Relaxed point defects in Al3Os2 (I4/mmm)

Each is one defect in a periodic cell, named by the atoms that it adds and removes. Nearby atoms may have rearranged, and its site needn't be the most stable one. Unless it was free, the lattice is the bulk crystal's, which may come from another functional.

Cu in place of one Os atom (Al36CuOs23), relaxed in r2SCAN:
60
Lattice="-4.6586 -4.6586 7.0839 -9.3171 -9.3171 0 3.1057 -9.3171 0" pbc="T T T"
Al -6.212 -15.533 0.002
Al -6.208 -12.413 0.005
Al -3.147 -12.372 0.04
Al -6.217 -9.315 0.003
Al -3.102 -9.315 0.014
Al 0.014 -9.315 0.003
Al -6.247 -6.25 0.033
Al -3.055 -6.257 0.04
Al 0.003 -6.218 0.005
Al -3.061 -3.061 0.033
Al 0.009 -3.097 0.002
Os -7.763 -17.078 1.513
Os -7.761 -13.974 1.51
Os -4.652 -13.976 1.499
Os -7.757 -10.868 1.513
Os -4.665 -10.856 1.526
Os -1.546 -10.868 1.507
Os -7.766 -7.765 1.516
Os -4.657 -7.762 1.506
Os -1.539 -7.775 1.527
Os -4.654 -4.656 1.457
Os -1.551 -4.653 1.5
Os -1.542 -1.546 1.516
Al -9.313 -9.314 2.692
Al -9.32 -15.516 2.773
Al -6.21 -15.527 2.772
Al -9.311 -12.419 2.771
Al -6.201 -12.432 2.773
Al -3.102 -12.421 2.774
Al -6.217 -9.309 2.78
Al -3.102 -9.315 2.784
Al 0.015 -9.321 2.78
Al -6.201 -6.202 2.769
Al -3.101 -6.209 2.774
Al -3.108 -3.11 2.769
Al -7.773 -17.065 4.298
Al -10.866 -13.965 4.31
Al -7.761 -13.974 4.312
Al -4.654 -13.982 4.311
Al -10.871 -10.875 4.296
Al -7.747 -10.882 4.298
Al -4.663 -10.866 4.31
Al -1.545 -10.865 4.31
Al -7.755 -7.754 4.296
Al -4.658 -7.765 4.311
Al -1.541 -7.764 4.31
Al -4.654 -4.656 4.318
Os -9.273 -18.628 5.578
Os -6.21 -15.566 5.578
Os -9.311 -15.516 5.575
Os -12.413 -12.412 5.568
Os -9.31 -12.381 5.578
Os -6.21 -12.431 5.575
Os -3.104 -12.42 5.567
Os -6.247 -9.319 5.578
Os -3.102 -9.315 5.572
Os -6.212 -6.216 5.568
Os -3.099 -6.21 5.567
Cu -9.313 -9.315 5.653
Al -4.654 -4.656 7.064

Cu in place of one Al atom (Al35CuOs24), relaxed in r2SCAN:
60
Lattice="-4.6586 -4.6586 7.0839 -9.3171 -9.3171 0 3.1057 -9.3171 0" pbc="T T T"
Al -3.133 -15.551 0.027
Al -3.124 -12.406 0.023
Al -3.088 -6.228 0.023
Al -3.078 -3.084 0.027
Os -7.743 -17.106 1.477
Os -4.686 -17.106 1.488
Os -7.764 -13.976 1.497
Os -4.671 -13.969 1.52
Os -4.665 -10.864 1.511
Os -1.55 -10.866 1.516
Os -7.786 -10.846 1.477
Os -4.661 -7.768 1.516
Os -1.546 -7.771 1.511
Os -1.54 -4.666 1.52
Os -1.526 -1.528 1.488
Os -4.659 -4.659 1.558
Al -9.285 -15.557 2.767
Al -6.218 -15.544 2.757
Al -3.137 -15.549 2.786
Al -9.311 -12.407 2.757
Al -6.244 -12.394 2.767
Al -3.11 -12.417 2.788
Al -6.233 -9.315 2.76
Al -3.106 -9.317 2.772
Al 0.022 -9.319 2.76
Al -3.101 -6.217 2.788
Al -3.075 -3.085 2.786
Cu -9.317 -9.317 2.915
Al -7.701 -17.145 4.306
Al -4.725 -17.143 4.307
Al -10.854 -13.983 4.296
Al -7.764 -13.976 4.301
Al -4.675 -13.968 4.296
Al -4.67 -10.862 4.303
Al -1.545 -10.869 4.302
Al -10.804 -10.809 4.307
Al -7.828 -10.806 4.306
Al -4.667 -7.765 4.302
Al -1.541 -7.772 4.303
Al -4.659 -4.659 4.291
Os -3.131 -15.544 5.548
Os -12.397 -12.407 5.548
Os -9.304 -18.633 5.572
Os -9.297 -15.543 5.553
Os -6.217 -15.536 5.57
Os -9.312 -12.415 5.57
Os -6.231 -12.408 5.553
Os -3.116 -12.413 5.559
Os -6.224 -9.318 5.572
Os -3.106 -9.317 5.566
Os -3.096 -6.221 5.559
Os -9.317 -9.317 5.742
Al -10.861 -20.189 7.07
Al -10.871 -17.07 7.08
Al -10.861 -13.978 7.065
Al -7.764 -13.976 7.079
Al -4.668 -13.973 7.065
Al -4.657 -10.881 7.08
Al -4.667 -7.763 7.07
Al -4.659 -4.659 7.059
